Relaxed structures from a DFT study of randomly placed B atoms on Si sites in CoSi2 (Fm-3m); 12.1 per 100 lattice sites, or 18% of the Si sites

They can include metastable forms, forms that only their symmetry keeps from distorting, and reference structures, such as a clean host or a free molecule. Many lattices were held, and may come from another functional. Learned potentials proposed many of the starting structures, and made any amorphous part.

A periodic cell (69 Co and 138 Si atoms), relaxed in PBEsol with the lattice free:
207
Lattice="5.3148 -7.9876 7.9725 -10.6334 -7.9823 -2.6497 7.9679 -7.9694 -10.6089" pbc="T T T"
Si -1.334 -14.623 -11.932
Co -0.008 -15.954 -10.603
Co -2.664 -13.294 -10.606
Co 2.651 -13.293 -10.605
Co 5.309 -10.631 -10.607
Si -1.334 -17.286 -9.275
Si 1.32 -17.284 -9.275
Si -3.991 -14.626 -9.278
Si -1.337 -14.624 -9.278
Si 1.324 -14.624 -9.277
Si 3.978 -14.623 -9.277
Si -1.332 -11.965 -9.28
Si 1.322 -11.963 -9.28
Si 3.983 -11.963 -9.278
Si 3.98 -9.302 -9.282
Si 6.641 -9.302 -9.28
Co -5.321 -13.297 -7.953
Co -0.006 -13.296 -7.951
Co -2.663 -10.636 -7.954
Co 2.652 -10.634 -7.953
Co 7.967 -10.633 -7.952
Co 5.311 -7.973 -7.955
Co -0.008 -18.617 -7.946
Co -2.664 -15.957 -7.95
Co 2.651 -15.955 -7.948
Co 5.309 -13.294 -7.95
Si 1.32 -19.947 -6.618
Si -1.337 -17.287 -6.621
Si 1.324 -17.287 -6.62
Si 3.978 -17.286 -6.62
Si -3.994 -14.628 -6.624
Si -1.333 -14.627 -6.623
Si 1.322 -14.626 -6.623
Si 3.982 -14.626 -6.621
Si 6.637 -14.625 -6.621
Si -6.651 -11.968 -6.627
Si -3.99 -11.968 -6.626
Si -1.335 -11.966 -6.626
Si 1.326 -11.966 -6.624
Si 3.98 -11.965 -6.624
Si 6.641 -11.965 -6.623
Si 9.295 -11.963 -6.623
Si -3.992 -9.307 -6.629
Si -1.331 -9.306 -6.628
Si 1.323 -9.305 -6.628
Si 3.984 -9.305 -6.626
Si 6.638 -9.303 -6.626
Si 3.981 -6.644 -6.63
Co 2.651 -18.618 -5.291
Co -0.006 -15.959 -5.294
Co 5.309 -15.957 -5.293
Co -2.663 -13.299 -5.297
Co 2.652 -13.297 -5.296
Co 7.967 -13.296 -5.295
Co -5.32 -10.639 -5.3
Co -0.005 -10.638 -5.299
Co 5.311 -10.636 -5.298
Co -2.662 -7.978 -5.302
Co 2.654 -7.976 -5.301
Si 1.324 -19.95 -3.963
Si 3.978 -19.949 -3.963
Si 6.639 -19.949 -3.961
Si -1.333 -17.291 -3.966
Si 1.321 -17.289 -3.966
Si 3.982 -17.289 -3.964
Si 6.637 -17.288 -3.964
Si 9.297 -17.287 -3.963
Si -3.99 -14.631 -3.969
Si -1.335 -14.629 -3.969
Si 1.325 -14.629 -3.967
Si 3.98 -14.628 -3.967
Si 6.641 -14.628 -3.966
Si 9.295 -14.626 -3.966
Si 11.956 -14.626 -3.965
Si -6.647 -11.971 -3.972
Si -3.992 -11.969 -3.972
Si -1.332 -11.969 -3.971
Si 1.323 -11.968 -3.971
Si 3.984 -11.968 -3.969
Si 6.638 -11.967 -3.969
Si 9.299 -11.966 -3.968
Si -9.304 -9.311 -3.975
Si -6.649 -9.31 -3.975
Si -3.988 -9.31 -3.974
Si -1.334 -9.308 -3.974
Si 1.327 -9.308 -3.972
Si 3.981 -9.307 -3.972
Si 6.642 -9.306 -3.971
Si -3.991 -6.649 -3.977
Si -1.33 -6.648 -3.976
Si 1.325 -6.647 -3.976
Si 3.985 -6.647 -3.974
Si 1.328 -3.987 -3.978
Co -2.66 -5.32 -2.65
Co -0.006 -18.622 -2.637
Co 5.309 -18.62 -2.636
Co -2.663 -15.962 -2.64
Co 2.652 -15.961 -2.639
Co 7.967 -15.959 -2.638
Co -5.32 -13.302 -2.643
Co -0.005 -13.301 -2.642
Co 5.31 -13.299 -2.641
Co 10.626 -13.297 -2.639
Co -7.977 -10.642 -2.647
Co -2.662 -10.641 -2.645
Co 2.653 -10.639 -2.644
Co 7.969 -10.638 -2.643
Co -5.319 -7.981 -2.648
Co -0.003 -7.98 -2.647
Co 5.312 -7.978 -2.646
Co 2.655 -5.318 -2.649
Si 1.321 -19.952 -1.309
Si -1.336 -17.292 -1.312
Si 1.325 -17.292 -1.31
Si 3.98 -17.291 -1.311
Si 6.641 -17.291 -1.309
Si -3.992 -14.632 -1.315
Si -1.332 -14.632 -1.314
Si 1.323 -14.631 -1.314
Si 3.984 -14.631 -1.312
Si 6.638 -14.63 -1.312
Si 9.299 -14.629 -1.311
Si 11.953 -14.628 -1.311
Si -6.649 -11.973 -1.318
Si -3.988 -11.973 -1.317
Si -1.334 -11.971 -1.317
Si 1.327 -11.971 -1.315
Si 3.981 -11.97 -1.315
Si 6.642 -11.97 -1.314
Si 9.296 -11.968 -1.314
Si -9.306 -9.313 -1.321
Si -6.645 -9.313 -1.32
Si -3.991 -9.311 -1.32
Si -1.33 -9.311 -1.319
Si 1.324 -9.31 -1.318
Si 3.985 -9.31 -1.317
Si 6.64 -9.308 -1.317
Si -6.648 -6.652 -1.323
Si -3.987 -6.651 -1.322
Si 1.328 -6.65 -1.32
Si -1.332 -6.65 -1.322
Si 3.983 -6.649 -1.32
Si -3.989 -3.99 -1.325
Si -1.328 -3.99 -1.324
Si 1.326 -3.989 -1.324
Co -0.005 -15.964 0.015
Co 5.31 -15.962 0.016
Co -2.662 -13.304 0.012
Co 2.653 -13.302 0.013
Co 7.969 -13.301 0.014
Co -5.319 -10.644 0.009
Co -0.004 -10.642 0.01
Co 5.312 -10.641 0.011
Co -2.66 -7.983 0.007
Co 2.655 -7.981 0.008
Co -0.002 -5.321 0.005
Co -0.001 0 0
Si -1.332 -17.296 1.344
Si -3.988 -14.636 1.34
Si -1.334 -14.634 1.34
Si 1.327 -14.634 1.341
Si 3.981 -14.633 1.341
Si 6.642 -14.633 1.343
Si -6.645 -11.976 1.337
Si -3.991 -11.974 1.337
Si -1.33 -11.974 1.338
Si 1.324 -11.973 1.338
Si 3.985 -11.973 1.34
Si 6.639 -11.971 1.34
Si 9.3 -11.971 1.341
Si -3.987 -9.314 1.335
Si -1.333 -9.313 1.335
Si 1.328 -9.313 1.337
Si 3.983 -9.312 1.337
Si 6.644 -9.311 1.338
Si -1.329 -6.653 1.334
Si 1.326 -6.652 1.334
Si 3.987 -6.652 1.335
Si -1.331 -3.992 1.33
Si 1.33 -3.992 1.332
Co -2.662 -15.967 2.669
Co -5.319 -13.307 2.666
Co -0.003 -13.306 2.667
Co 5.311 -13.304 2.668
Co -2.661 -10.646 2.664
Co 2.655 -10.644 2.665
Co 7.97 -10.643 2.666
Co -0.002 -7.984 2.662
Co 5.313 -7.983 2.663
Co 2.656 -5.323 2.66
Si -3.991 -14.637 3.994
Si -1.33 -14.637 3.995
Si -3.987 -11.978 3.992
Si -1.333 -11.976 3.992
Si 1.328 -11.976 3.994
Si 3.982 -11.975 3.994
Si -1.329 -9.316 3.991
Si 1.326 -9.315 3.99
Si 3.986 -9.315 3.992
Si 6.641 -9.313 3.992
Si 1.33 -6.655 3.989
Si 3.984 -6.653 3.989
Co -2.661 -13.309 5.321
Co -0.002 -10.648 5.319
Co 5.313 -10.646 5.32
Co 2.656 -7.986 5.317
Si 3.984 -9.317 6.646
